Relaxed structures from a DFT study of the gas-phase oxidative addition Pt(CH3)2 + SiH2Cl2 → PtH(SiHCl2)(CH3)2

They can include metastable forms and fragments. Learned potentials proposed many of the starting structures.

A free molecule (2 C, 2 Cl, 8 H, 1 Pt and 1 Si atoms, singlet), relaxed in ωB97X-D3(BJ):
14
pbc="F F F"
Pt 0.324 -0.224 -0.122
C 1.179 0.432 1.612
H 1.387 -0.426 2.274
H 0.524 1.133 2.151
H 2.132 0.935 1.38
C -1.261 -0.884 0.957
H -1.385 -1.966 0.79
H -1.133 -0.694 2.03
H -2.161 -0.358 0.602
Cl 1.99 0.898 -1.819
Si 0.013 0.377 -2.3
H 0.095 -0.203 -3.65
Cl -1.246 1.963 -2.428
H -0.459 -0.981 -1.476

The reactants' complex (2 C, 2 Cl, 8 H, 1 Pt and 1 Si atoms, singlet), relaxed in ωB97X-D3(BJ):
14
pbc="F F F"
Pt -0.485 -0.272 0.119
C 0.266 -1.012 -1.599
H -0.557 -1.134 -2.324
H 0.723 -1.996 -1.413
H 1.018 -0.337 -2.033
C -0.925 1.427 -0.872
H -1.319 2.177 -0.169
H -0.037 1.835 -1.379
H -1.694 1.211 -1.632
Cl 0.385 -2.25 1.474
Si 0.758 -0.281 2.181
H 1.936 0.448 1.665
H 1.014 -0.581 3.606
Cl -1.082 0.763 2.375
